Relaxed structures: Fm-3m GeTe(110) on P4mm BaTiO3(100)

4 cells of GeTe(110) on 6 of BaTiO3(100), with [001] along [011]; the film is strained by +1.2% and −4.8% in the plane and −0.6% along its normal. The learned potential PET-MAD placed the film on the substrate, for up to three pairs of terminations. DFT then relaxed up to 6 Å on each side of the interface, with the rest of the substrate held and the rest of the film rigid, and the same atoms of each slab alone.

The interface (30 Ba, 44 Ge, 90 O, 44 Te and 30 Ti atoms), relaxed in r2SCAN+rVV10:
238
Lattice="3.9762 4.0379 0 -11.9285 12.1137 0 0 0 56" pbc="T T F"
Ba 0.01 0.02 7.129
Ba -3.966 4.058 7.129
Ba 0.01 4.058 7.129
O -1.995 6.006 7.084
O 1.981 6.006 7.084
Ba -7.943 8.096 7.129
Ba -3.966 8.096 7.129
O -5.971 10.044 7.084
O -1.995 10.044 7.084
Ba -7.943 12.134 7.129
O -9.947 14.082 7.084
O -5.971 14.082 7.084
O -0.008 1.98 8.995
Ti -1.972 2.074 8.977
Ti 2.004 2.074 8.977
O -1.99 3.969 8.987
O 1.986 3.969 8.987
O -3.985 6.018 8.995
O -0.008 6.018 8.995
Ti -5.949 6.112 8.977
Ti -1.972 6.112 8.977
O -5.966 8.007 8.987
O -1.99 8.007 8.987
O -7.961 10.056 8.995
O -3.985 10.056 8.995
Ti -9.925 10.15 8.977
Ti -5.949 10.15 8.977
O -9.943 12.045 8.987
O -5.966 12.045 8.987
O -7.961 14.093 8.995
Ba 0.004 0.014 11.034
Ba -3.973 4.052 11.034
Ba 0.004 4.052 11.034
O -1.99 6.01 11.024
O 1.986 6.01 11.024
Ba -7.949 8.089 11.034
Ba -3.973 8.089 11.034
O -5.966 10.048 11.024
O -1.99 10.048 11.024
Ba -7.949 12.127 11.034
O -9.943 14.086 11.024
O -5.966 14.086 11.024
O 0 1.974 12.995
Ti -1.988 2.087 12.995
Ti 1.988 2.087 12.995
O -1.988 3.953 12.995
O 1.988 3.953 12.995
O -3.976 6.012 12.995
O 0 6.012 12.995
Ti -5.964 6.125 12.995
Ti -1.988 6.125 12.995
O -5.964 7.991 12.995
O -1.988 7.991 12.995
O -7.952 10.05 12.995
O -3.976 10.05 12.995
Ti -9.94 10.163 12.995
Ti -5.964 10.163 12.995
O -9.94 12.029 12.995
O -5.964 12.029 12.995
O -7.952 14.088 12.995
Ba 0 0.013 14.983
Ba -3.976 4.051 14.983
Ba 0 4.051 14.983
O -1.988 6.012 14.983
O 1.988 6.012 14.983
Ba -7.952 8.088 14.983
Ba -3.976 8.088 14.983
O -5.964 10.05 14.983
O -1.988 10.05 14.983
Ba -7.952 12.126 14.983
O -9.94 14.088 14.983
O -5.964 14.088 14.983
O 0 1.974 16.971
Ti -1.988 2.087 16.971
Ti 1.988 2.087 16.971
O -1.988 3.953 16.971
O 1.988 3.953 16.971
O -3.976 6.012 16.971
O 0 6.012 16.971
Ti -5.964 6.125 16.971
Ti -1.988 6.125 16.971
O -5.964 7.991 16.971
O -1.988 7.991 16.971
O -7.952 10.05 16.971
O -3.976 10.05 16.971
Ti -9.94 10.163 16.971
Ti -5.964 10.163 16.971
O -9.94 12.029 16.971
O -5.964 12.029 16.971
O -7.952 14.088 16.971
Ba 0 0.013 18.959
Ba -3.976 4.051 18.959
Ba 0 4.051 18.959
O -1.988 6.012 18.959
O 1.988 6.012 18.959
Ba -7.952 8.088 18.959
Ba -3.976 8.088 18.959
O -5.964 10.05 18.959
O -1.988 10.05 18.959
Ba -7.952 12.126 18.959
O -9.94 14.088 18.959
O -5.964 14.088 18.959
Ti -1.982 2.076 20.93
Ti 1.977 2.066 20.911
Ti -5.929 6.135 20.897
Ti -1.952 6.149 20.906
O -5.961 7.998 20.932
O -7.964 10.036 20.94
Ti -9.932 10.145 20.878
Ti -5.945 10.156 20.902
O -9.957 12.002 20.945
O -0.018 1.943 20.954
O -1.984 3.941 20.968
O 1.962 3.922 20.963
O -3.978 6.021 20.959
O -0.011 6.005 20.962
O -1.98 8.007 20.962
O -3.987 10.054 20.962
O -5.968 12.017 20.955
O -7.966 14.054 20.966
Ba -7.928 8.089 22.938
Ba -7.993 16.072 22.922
Ba -0.044 3.971 23.012
Ba -3.873 4.062 22.991
O 1.995 5.995 22.98
O -5.976 6.111 22.962
O -1.968 6.076 22.964
Ba -3.966 8.114 22.974
O -6.015 10.026 22.992
Ba -7.965 12.066 22.955
O -9.974 14.045 22.973
O -5.932 14.073 22.952
Ti -5.846 6.017 24.811
Ti -1.844 6.205 24.812
O -1.957 8.149 24.845
O -9.951 12.027 24.849
Ti -6.096 14.124 24.779
O 1.957 3.922 24.942
Ti 2.021 5.711 24.889
O 0.014 6.109 24.883
O -4.053 6.164 24.871
O -4.045 10.061 24.926
Ti -5.833 10.227 24.877
O -6.017 12.054 24.882
Ti -10.035 13.935 24.865
O -7.922 14.066 24.855
O -0.006 1.906 24.954
O -2.018 4.295 25.031
O -6.183 8.036 25.191
O -8.059 9.879 25.189
Ge -7.612 8.463 26.42
Ge -2.3 3.521 26.735
Ge -4.316 4.876 27.571
Te -9.346 13.463 27.757
Te -0.074 4.512 27.944
Te -2.99 7.223 27.86
Te -5.976 10.302 27.914
Ge -7.237 15.393 28.139
Ge 1.163 2.764 29.678
Ge -4.586 8.676 29.669
Ge -7.567 11.65 29.738
Ge -1.539 5.885 29.814
Te -6.638 6.742 29.923
Te -5.746 13.872 29.872
Te 3.231 4.724 29.982
Te -3.632 3.883 30.062
Ge -5.197 5.353 31.816
Ge -7.146 15.327 31.89
Te -6.218 10.364 32.034
Ge -4.005 12.141 31.971
Te -0.178 4.291 32.127
Ge -2.155 2.276 32.22
Te -3.18 7.334 32.188
Te -9.156 13.349 32.154
Te -0.696 0.749 34.155
Ge 1.292 2.768 34.155
Te -3.678 3.777 34.155
Ge -1.69 5.796 34.155
Te -6.66 6.806 34.155
Ge -4.672 8.825 34.155
Te -9.642 9.834 34.155
Ge -7.654 11.853 34.155
Ge -2.187 2.263 36.245
Te -0.199 4.282 36.245
Ge -5.169 5.292 36.245
Te -3.181 7.311 36.245
Ge -8.151 8.32 36.245
Te -6.163 10.339 36.245
Ge -11.133 11.348 36.245
Te -9.145 13.367 36.245
Te -0.696 0.749 38.334
Ge 1.292 2.768 38.334
Te -3.678 3.777 38.334
Ge -1.69 5.796 38.334
Te -6.66 6.806 38.334
Ge -4.672 8.825 38.334
Te -9.642 9.834 38.334
Ge -7.654 11.853 38.334
Ge -2.187 2.263 40.424
Te -0.199 4.282 40.424
Ge -5.169 5.292 40.424
Te -3.181 7.311 40.424
Ge -8.151 8.32 40.424
Te -6.163 10.339 40.424
Ge -11.133 11.348 40.424
Te -9.145 13.367 40.424
Te -0.696 0.749 42.514
Ge 1.292 2.768 42.514
Te -3.678 3.777 42.514
Ge -1.69 5.796 42.514
Te -6.66 6.806 42.514
Ge -4.672 8.825 42.514
Te -9.642 9.834 42.514
Ge -7.654 11.853 42.514
Ge -2.187 2.271 44.405
Ge -5.169 5.299 44.405
Ge -8.151 8.328 44.405
Ge -11.133 11.356 44.405
Te -0.196 4.285 44.594
Te -3.178 7.313 44.594
Te -6.16 10.342 44.594
Te -9.142 13.37 44.594
Te -0.701 0.745 46.613
Te -3.683 3.773 46.613
Te -6.665 6.801 46.613
Te -9.647 9.83 46.613
Ge 1.295 2.768 47.026
Ge -1.687 5.796 47.026
Ge -4.669 8.825 47.026
Ge -7.651 11.853 47.026
Ge -2.163 2.291 48.413
Ge -5.145 5.319 48.413
Ge -8.127 8.348 48.413
Ge -11.109 11.376 48.413
Te -0.21 4.265 48.933
Te -3.192 7.294 48.933
Te -6.174 10.322 48.933
Te -9.156 13.351 48.933

The strained slab of Fm-3m GeTe(110) alone (44 Ge and 44 Te atoms), relaxed in r2SCAN+rVV10:
88
Lattice="3.9762 4.0379 0 -11.9285 12.1137 0 0 0 34.56" pbc="T T F"
Ge -1.572 1.745 6.544
Ge -11.63 12.017 6.543
Te -0.194 4.32 6.724
Te -3.229 7.274 6.733
Te -6.218 10.293 6.733
Te -9.103 13.4 6.725
Ge -5.158 5.345 7.189
Ge -8.129 8.336 7.189
Ge 1.326 2.817 8.546
Ge -1.664 5.781 8.645
Ge -4.689 8.82 8.595
Ge -7.691 11.882 8.643
Te -0.666 0.792 8.955
Te -3.731 3.821 8.966
Te -2.729 10.815 9.016
Te -5.658 13.813 8.967
Te -0.208 4.31 11.045
Te -9.142 13.362 11.046
Ge -5.096 5.214 11.077
Te -3.215 7.333 11.101
Ge -8.232 8.419 11.078
Te -6.153 10.321 11.101
Ge -2.224 2.336 11.179
Ge -11.088 11.321 11.182
Te -0.703 0.757 13.126
Ge 1.285 2.776 13.126
Te -3.685 3.785 13.126
Ge -1.697 5.804 13.126
Te -6.667 6.814 13.126
Ge -4.679 8.833 13.126
Te -9.649 9.842 13.126
Ge -7.661 11.861 13.126
Ge -2.194 2.271 15.216
Te -0.206 4.29 15.216
Ge -5.176 5.3 15.216
Te -3.188 7.319 15.216
Ge -8.158 8.328 15.216
Te -6.17 10.347 15.216
Ge -11.14 11.356 15.216
Te -9.152 13.375 15.216
Te -0.703 0.757 17.306
Ge 1.285 2.776 17.306
Te -3.685 3.785 17.306
Ge -1.697 5.804 17.306
Te -6.667 6.814 17.306
Ge -4.679 8.833 17.306
Te -9.649 9.842 17.306
Ge -7.661 11.861 17.306
Ge -2.194 2.271 19.395
Te -0.206 4.29 19.395
Ge -5.176 5.3 19.395
Te -3.188 7.319 19.395
Ge -8.158 8.328 19.395
Te -6.17 10.347 19.395
Ge -11.14 11.356 19.395
Te -9.152 13.375 19.395
Te -0.703 0.757 21.485
Ge 1.285 2.776 21.485
Te -3.685 3.785 21.485
Ge -1.697 5.804 21.485
Te -6.667 6.814 21.485
Ge -4.679 8.833 21.485
Te -9.649 9.842 21.485
Ge -7.661 11.861 21.485
Ge -2.194 2.279 23.376
Ge -5.176 5.307 23.376
Ge -8.158 8.336 23.376
Ge -11.14 11.364 23.376
Te -0.202 4.293 23.566
Te -3.185 7.321 23.566
Te -6.167 10.35 23.566
Te -9.149 13.378 23.566
Te -0.707 0.753 25.585
Te -3.689 3.781 25.585
Te -6.672 6.809 25.585
Te -9.654 9.838 25.585
Ge 1.288 2.776 25.997
Ge -1.694 5.804 25.997
Ge -4.676 8.833 25.997
Ge -7.658 11.861 25.997
Ge -2.17 2.299 27.384
Ge -5.152 5.327 27.384
Ge -8.134 8.356 27.384
Ge -11.116 11.384 27.384
Te -0.217 4.273 27.905
Te -3.199 7.302 27.905
Te -6.181 10.33 27.905
Te -9.163 13.358 27.905

The interface (30 Ba, 44 Ge, 90 O, 44 Te and 30 Ti atoms), relaxed in r2SCAN+rVV10:
238
Lattice="3.9762 4.0379 0 -11.9285 12.1137 0 0 0 56" pbc="T T F"
O 0.096 1.929 6.917
O -1.941 3.887 6.939
O 2.035 3.887 6.939
O -3.88 5.967 6.917
O 0.096 5.967 6.917
O -5.917 7.925 6.939
O -1.941 7.925 6.939
O -7.856 10.005 6.917
O -3.88 10.005 6.917
O -9.893 11.963 6.939
O -5.917 11.963 6.939
O -7.856 14.043 6.917
Ti -2.064 2.096 7.049
Ti 1.912 2.096 7.049
Ti -6.04 6.134 7.049
Ti -2.064 6.134 7.049
Ti -10.016 10.172 7.049
Ti -6.04 10.172 7.049
Ba -0.019 4.047 8.85
Ba 3.957 4.047 8.85
Ba -3.995 8.085 8.85
Ba -0.019 8.085 8.85
Ba -7.971 12.122 8.85
Ba -3.995 12.122 8.85
O -1.965 6.004 8.929
O 2.011 6.004 8.929
O -5.942 10.042 8.929
O -1.965 10.042 8.929
O -9.918 14.08 8.929
O -5.942 14.08 8.929
O 0.048 1.962 10.917
Ti -2.057 2.101 10.934
Ti 1.919 2.101 10.934
O -1.969 3.935 10.919
O 2.007 3.935 10.919
O -3.928 6 10.917
O 0.048 6 10.917
Ti -6.033 6.139 10.934
Ti -2.057 6.139 10.934
O -5.945 7.973 10.919
O -1.969 7.973 10.919
O -7.904 10.038 10.917
O -3.928 10.038 10.917
Ti -10.009 10.177 10.934
Ti -6.033 10.177 10.934
O -9.921 12.011 10.919
O -5.945 12.011 10.919
O -7.904 14.076 10.917
Ba 0 0.013 12.903
Ba -3.976 4.051 12.903
Ba 0 4.051 12.903
O -1.988 6.012 12.903
O 1.988 6.012 12.903
Ba -7.952 8.088 12.903
Ba -3.976 8.088 12.903
O -5.964 10.05 12.903
O -1.988 10.05 12.903
Ba -7.952 12.126 12.903
O -9.94 14.088 12.903
O -5.964 14.088 12.903
O 0 1.974 14.891
Ti -1.988 2.087 14.891
Ti 1.988 2.087 14.891
O -1.988 3.953 14.891
O 1.988 3.953 14.891
O -3.976 6.012 14.891
O 0 6.012 14.891
Ti -5.964 6.125 14.891
Ti -1.988 6.125 14.891
O -5.964 7.991 14.891
O -1.988 7.991 14.891
O -7.952 10.05 14.891
O -3.976 10.05 14.891
Ti -9.94 10.163 14.891
Ti -5.964 10.163 14.891
O -9.94 12.029 14.891
O -5.964 12.029 14.891
O -7.952 14.088 14.891
Ba 0 0.013 16.879
Ba -3.976 4.051 16.879
Ba 0 4.051 16.879
O -1.988 6.012 16.879
O 1.988 6.012 16.879
Ba -7.952 8.088 16.879
Ba -3.976 8.088 16.879
O -5.964 10.05 16.879
O -1.988 10.05 16.879
Ba -7.952 12.126 16.879
O -9.94 14.088 16.879
O -5.964 14.088 16.879
O 0 1.974 18.867
Ti -1.988 2.087 18.867
Ti 1.988 2.087 18.867
O -1.988 3.953 18.867
O 1.988 3.953 18.867
O -3.976 6.012 18.867
O 0 6.012 18.867
Ti -5.964 6.125 18.867
Ti -1.988 6.125 18.867
O -5.964 7.991 18.867
O -1.988 7.991 18.867
O -7.952 10.05 18.867
O -3.976 10.05 18.867
Ti -9.94 10.163 18.867
Ti -5.964 10.163 18.867
O -9.94 12.029 18.867
O -5.964 12.029 18.867
O -7.952 14.088 18.867
Ba -3.983 4.059 20.839
Ba -0.036 4.081 20.844
O -1.991 6.012 20.83
O 2.023 5.982 20.835
Ba -7.944 8.084 20.837
Ba -3.976 8.088 20.832
O -5.972 10.05 20.828
O -1.985 10.054 20.835
Ba -7.915 12.081 20.849
O -5.999 14.113 20.839
Ba 0.002 0 20.85
O -9.938 14.088 20.883
Ti 1.99 2.03 22.717
O 0.01 6.023 22.828
O -5.966 12.058 22.847
O 0.056 1.959 22.946
Ti -2.03 2.088 22.913
O 1.986 3.899 22.929
O -1.985 3.963 22.866
O -3.973 6.027 22.878
Ti -5.955 6.114 22.903
Ti -2.01 6.148 22.897
O -5.962 8.021 22.881
O -1.988 8.024 22.867
Ti -9.904 10.109 22.933
O -7.972 10.065 22.863
Ti -5.917 10.133 22.892
O -3.981 10.061 22.852
O -9.949 12.085 22.949
O -8.016 14.074 22.954
O -1.958 6.029 24.75
O 1.952 5.993 24.749
O -5.954 10.077 24.748
Ba -0.004 0.014 24.787
Ba -3.983 4.078 24.837
Ba -0.056 4.098 24.764
Ba -7.926 8.073 24.812
O -2.009 10.042 24.76
Ba -7.886 12.045 24.816
O -5.962 14.04 24.762
Ba -3.985 8.093 24.857
O -9.932 14.079 25.294
Ge 2.057 2.145 27.048
Te -0.63 2.686 28.094
Te -3.614 5.87 28.115
Te -6.553 8.854 28.103
Te -9.831 11.727 28.064
Ge 1.573 4.474 28.233
Ge -1.696 7.743 28.341
Ge -4.673 10.754 28.368
Ge -5.16 7.28 30.011
Ge 0.859 1.068 30.125
Ge -8.08 10.282 30.065
Te -6.081 12.342 30.145
Ge -2.199 4.343 30.159
Te -0.152 6.337 30.153
Te -3.098 9.341 30.189
Te 2.796 3.255 30.324
Te -0.707 2.813 32.315
Ge 1.381 4.666 32.297
Te -3.633 5.793 32.269
Te -6.596 8.836 32.28
Ge -4.732 10.918 32.282
Te -9.593 11.838 32.263
Ge -1.596 7.73 32.411
Ge -7.629 13.762 32.423
Ge 0.847 1.261 34.367
Te 2.835 3.28 34.367
Ge -2.135 4.289 34.367
Te -0.147 6.308 34.367
Ge -5.118 7.318 34.367
Te -3.13 9.336 34.367
Ge -8.1 10.346 34.367
Te -6.112 12.365 34.367
Te -0.644 2.775 36.457
Ge 1.344 4.794 36.457
Te -3.626 5.803 36.457
Ge -1.638 7.822 36.457
Te -6.609 8.832 36.457
Ge -4.62 10.851 36.457
Te -9.591 11.86 36.457
Ge -7.603 13.879 36.457
Ge 0.847 1.261 38.547
Te 2.835 3.28 38.547
Ge -2.135 4.289 38.547
Te -0.147 6.308 38.547
Ge -5.118 7.318 38.547
Te -3.13 9.336 38.547
Ge -8.1 10.346 38.547
Te -6.112 12.365 38.547
Te -0.644 2.775 40.636
Ge 1.344 4.794 40.636
Te -3.626 5.803 40.636
Ge -1.638 7.822 40.636
Te -6.609 8.832 40.636
Ge -4.62 10.851 40.636
Te -9.591 11.86 40.636
Ge -7.603 13.879 40.636
Ge 0.847 1.261 42.726
Te 2.835 3.28 42.726
Ge -2.135 4.289 42.726
Te -0.147 6.308 42.726
Ge -5.118 7.318 42.726
Te -3.13 9.336 42.726
Ge -8.1 10.346 42.726
Te -6.112 12.365 42.726
Ge 1.344 4.802 44.617
Ge -1.638 7.83 44.617
Ge -4.62 10.859 44.617
Ge -7.603 13.887 44.617
Te -0.641 2.778 44.807
Te -3.623 5.806 44.807
Te -6.605 8.835 44.807
Te -9.587 11.863 44.807
Te 2.83 3.275 46.826
Te -0.152 6.304 46.826
Te -3.134 9.332 46.826
Te -6.116 12.361 46.826
Ge 0.85 1.261 47.238
Ge -2.132 4.289 47.238
Ge -5.115 7.318 47.238
Ge -8.097 10.346 47.238
Ge 1.368 4.822 48.625
Ge -1.614 7.85 48.625
Ge -4.596 10.879 48.625
Ge -7.578 13.907 48.625
Te -0.655 2.758 49.146
Te -3.637 5.787 49.146
Te -6.62 8.815 49.146
Te -9.602 11.843 49.146
